Relaxed structures from a DFT study of a neutral C atom on Si's site in clean Si(001)-2×1, with its top layer of As

They can include metastable forms and reference structures, such as a clean host or a free molecule. Learned potentials proposed many of the starting structures, and made any amorphous part.

A slab (As16CH32Si207), relaxed in r2SCAN+rVV10 with the first 64 atoms held:
256
Lattice="15.3748 0 0 0 15.3748 0 0 0 32.5" pbc="T T F"
H 1.133 1.922 6
H 2.711 1.922 6
H 4.977 1.922 6
H 6.554 1.922 6
H 8.82 1.922 6
H 10.398 1.922 6
H 12.664 1.922 6
H 14.242 1.922 6
H 1.133 5.766 6
H 2.711 5.766 6
H 4.977 5.766 6
H 6.554 5.766 6
H 8.82 5.766 6
H 10.398 5.766 6
H 12.664 5.766 6
H 14.242 5.766 6
H 1.133 9.609 6
H 2.711 9.609 6
H 4.977 9.609 6
H 6.554 9.609 6
H 8.82 9.609 6
H 10.398 9.609 6
H 12.664 9.609 6
H 14.242 9.609 6
H 1.133 13.453 6
H 2.711 13.453 6
H 4.977 13.453 6
H 6.554 13.453 6
H 8.82 13.453 6
H 10.398 13.453 6
H 12.664 13.453 6
H 14.242 13.453 6
Si 0 1.922 6.968
Si 3.844 1.922 6.968
Si 7.687 1.922 6.968
Si 11.531 1.922 6.968
Si 0 5.766 6.968
Si 3.844 5.766 6.968
Si 7.687 5.766 6.968
Si 11.531 5.766 6.968
Si 0 9.609 6.968
Si 3.844 9.609 6.968
Si 7.687 9.609 6.968
Si 11.531 9.609 6.968
Si 0 13.453 6.968
Si 3.844 13.453 6.968
Si 7.687 13.453 6.968
Si 11.531 13.453 6.968
Si 0 0 8.327
Si 3.844 0 8.327
Si 7.687 0 8.327
Si 11.531 0 8.327
Si 0 3.844 8.327
Si 3.844 3.844 8.327
Si 7.687 3.844 8.327
Si 11.531 3.844 8.327
Si 0 7.687 8.327
Si 3.844 7.687 8.327
Si 7.687 7.687 8.327
Si 11.531 7.687 8.327
Si 0 11.531 8.327
Si 3.844 11.531 8.327
Si 7.687 11.531 8.327
Si 11.531 11.531 8.327
Si 1.922 0 9.674
Si 5.768 0 9.684
Si 9.607 0 9.675
Si 13.453 0 9.683
Si 1.922 3.844 9.673
Si 13.453 3.843 9.681
Si 5.784 3.874 9.709
Si 9.59 3.874 9.701
Si 1.922 7.687 9.671
Si 5.763 7.687 9.683
Si 9.612 7.687 9.674
Si 13.453 7.687 9.679
Si 1.922 11.531 9.673
Si 5.784 11.501 9.709
Si 9.59 11.5 9.701
Si 13.453 11.532 9.681
Si 1.924 1.923 11.023
Si 5.769 1.931 11.036
Si 9.606 1.931 11.019
Si 13.451 1.923 11.039
Si 1.924 5.767 11.02
Si 13.452 5.766 11.034
Si 1.924 9.608 11.02
Si 13.452 9.609 11.034
Si 5.769 13.444 11.036
Si 9.606 13.444 11.019
Si 1.924 13.452 11.023
Si 13.451 13.452 11.039
Si 5.81 5.814 11.096
Si 9.564 5.815 11.082
Si 5.81 9.561 11.096
Si 9.564 9.56 11.082
Si 0.009 1.922 12.383
Si 3.838 1.925 12.382
Si 11.518 1.925 12.382
Si 7.697 1.968 12.38
Si 0.01 5.765 12.378
Si 3.84 5.772 12.375
Si 11.518 5.77 12.373
Si 0.009 9.609 12.378
Si 3.84 9.603 12.375
Si 11.518 9.604 12.373
Si 3.838 13.45 12.382
Si 7.697 13.407 12.38
Si 11.518 13.45 12.382
Si 0.009 13.453 12.383
Si 7.696 6.038 12.564
Si 7.696 9.337 12.564
Si 0.014 0 13.736
Si 3.832 0 13.733
Si 7.701 0 13.723
Si 11.513 0 13.733
Si 0.015 3.845 13.734
Si 3.837 3.85 13.733
Si 7.702 3.936 13.732
Si 11.509 3.85 13.733
Si 0.014 7.687 13.73
Si 3.929 7.687 13.725
C 7.697 7.687 13.717
Si 11.426 7.687 13.72
Si 7.702 11.439 13.732
Si 0.015 11.529 13.734
Si 3.837 11.525 13.733
Si 11.509 11.525 13.733
Si 6.048 7.687 14.856
Si 9.328 7.687 14.9
Si 13.407 7.687 15.042
Si 1.924 0 15.117
Si 5.77 0 15.052
Si 9.603 0 15.113
Si 13.45 0 15.057
Si 1.927 3.846 15.114
Si 5.775 3.846 15.058
Si 9.599 3.845 15.116
Si 13.449 3.846 15.053
Si 1.969 7.687 15.1
Si 1.927 11.529 15.114
Si 5.775 11.529 15.058
Si 9.599 11.53 15.116
Si 13.449 11.529 15.053
Si 5.823 5.815 16.32
Si 5.823 9.56 16.32
Si 5.771 1.921 16.395
Si 13.45 1.924 16.396
Si 9.546 5.817 16.399
Si 13.445 5.773 16.387
Si 9.546 9.558 16.399
Si 13.445 9.601 16.387
Si 5.771 13.454 16.395
Si 13.45 13.451 16.396
Si 1.925 1.924 16.481
Si 9.603 1.921 16.48
Si 1.929 5.774 16.472
Si 1.929 9.601 16.472
Si 1.925 13.451 16.481
Si 9.603 13.453 16.48
Si 3.926 5.801 17.736
Si 11.533 5.801 17.734
Si 3.926 9.574 17.737
Si 11.533 9.573 17.734
Si 3.895 1.923 17.789
Si 7.642 1.92 17.799
Si 11.569 1.924 17.788
Si 15.33 1.924 17.79
Si 7.64 5.764 17.786
Si 15.329 5.774 17.781
Si 7.64 9.611 17.786
Si 15.33 9.601 17.78
Si 3.894 13.452 17.789
Si 7.642 13.454 17.799
Si 11.569 13.451 17.788
Si 15.33 13.451 17.79
Si 3.913 0 19.147
Si 11.591 0 19.145
Si 15.312 0 19.144
Si 7.621 3.846 19.148
Si 3.932 3.87 19.11
Si 11.568 3.871 19.109
Si 15.312 3.852 19.136
Si 3.918 7.687 19.136
Si 7.622 7.687 19.142
Si 11.583 7.687 19.133
Si 15.312 7.687 19.144
Si 3.932 11.505 19.11
Si 7.621 11.529 19.148
Si 11.568 11.504 19.109
Si 15.312 11.522 19.136
Si 7.623 0 19.155
Si 1.938 3.86 20.342
Si 1.938 11.514 20.342
Si 1.925 0 20.366
Si 9.61 0 20.377
Si 9.606 3.849 20.37
Si 1.929 7.687 20.36
Si 9.606 7.687 20.371
Si 9.606 11.526 20.37
Si 5.765 0 20.636
Si 13.45 0 20.622
Si 5.764 3.85 20.628
Si 13.436 3.861 20.599
Si 5.768 7.687 20.63
Si 13.446 7.687 20.617
Si 5.764 11.525 20.627
Si 13.436 11.514 20.599
Si 1.933 1.935 21.65
Si 1.934 13.44 21.649
Si 9.61 1.926 21.673
Si 1.928 5.768 21.664
Si 9.607 5.768 21.676
Si 1.928 9.607 21.664
Si 9.607 9.607 21.676
Si 9.61 13.449 21.672
Si 5.764 1.926 22.037
Si 13.443 1.934 22.013
Si 5.766 5.767 22.041
Si 13.448 5.768 22.027
Si 5.766 9.607 22.041
Si 13.447 9.607 22.027
Si 5.764 13.448 22.038
Si 13.444 13.44 22.013
Si 0.172 1.936 23.163
Si 3.665 1.926 23.192
Si 7.862 1.926 23.198
Si 11.358 1.926 23.194
Si 0.173 5.767 23.182
Si 3.667 5.767 23.198
Si 7.862 5.767 23.204
Si 11.357 5.767 23.198
Si 0.173 9.608 23.182
Si 3.667 9.608 23.198
Si 7.862 9.608 23.204
Si 11.356 9.607 23.198
Si 0.173 13.438 23.164
Si 3.665 13.448 23.192
Si 7.863 13.449 23.198
Si 11.359 13.448 23.194
As 0.628 0 24.58
As 3.178 0 24.608
As 8.336 0 24.62
As 10.888 0 24.616
As 0.64 3.844 24.609
As 3.191 3.845 24.621
As 8.338 3.845 24.627
As 10.89 3.845 24.624
As 0.637 7.687 24.612
As 3.188 7.687 24.623
As 8.335 7.688 24.631
As 10.887 7.687 24.626
As 0.64 11.531 24.609
As 3.19 11.53 24.621
As 8.339 11.531 24.627
As 10.89 11.53 24.624
